Relaxed point defects in BiK3Te3 (P213)

Each is one defect in a periodic cell, named by the atoms that it adds and removes. Nearby atoms may have rearranged, and its site needn't be the most stable one. Unless it was free, the lattice is the bulk crystal's, which may come from another functional.

One interstitial H atom (Bi8HK24Te24, net moment 1 μB), relaxed in r2SCAN+rVV10 with the lattice free:
57
Lattice="10.3274 10.2904 -0.0276 -0.0075 10.2703 10.2656 -0.0306 -20.5501 0.0095" pbc="T T T"
Te 2.514 -16.789 0.165
Te 2.545 -6.461 0.182
H 1.084 -3.435 0.432
K 0.699 -9.563 0.683
K 0.734 0.702 0.675
K 9.49 -5.934 0.759
K 9.473 4.319 0.771
Te 10.051 -2.554 1.293
Te 10.227 7.665 1.283
K 3.148 -13.667 1.766
K 3.448 -3.311 1.839
Bi 7.32 -2.161 2.171
Bi 6.59 8.129 2.277
Te 3.816 -10.065 2.534
Te 3.84 0.228 2.535
Te 6.419 5.264 2.549
Te 6.524 -4.923 2.569
Bi 2.934 -7.296 2.929
Bi 2.995 2.978 2.917
K 6.992 -8.44 3.297
K 6.972 1.796 3.32
Te 0.189 -7.73 3.761
Te 0.242 2.551 3.76
K 0.789 -11.092 4.307
K 0.856 -0.807 4.295
K 9.554 5.86 4.333
K 9.595 -4.422 4.404
Te 7.772 8.919 4.792
Te 7.748 -1.347 4.921
Te 2.557 -3.811 5.345
Te 2.618 6.463 5.274
K 4.437 -0.719 5.838
K 4.485 9.547 5.794
K 5.94 -4.331 5.929
K 5.968 5.926 5.902
Te 5.348 -7.698 6.442
Te 5.349 2.575 6.462
K 1.779 -6.975 6.906
K 1.804 3.323 6.913
Bi 8.103 2.172 7.279
Bi 8.123 12.454 7.279
Te 1.313 -10.527 7.663
Te 1.306 -0.223 7.659
Te 8.951 4.922 7.656
Te 8.963 15.203 7.68
Bi 2.214 7.286 8.02
Bi 2.138 -2.971 8.083
K 8.462 8.471 8.391
K 8.43 -1.826 8.522
Te 4.884 -2.562 8.941
Te 4.951 7.707 8.879
K 4.32 0.817 9.438
K 4.34 11.063 9.422
K 5.855 4.422 9.538
K 5.834 14.69 9.516
Te 7.704 1.344 10.028
Te 7.707 11.618 10.022
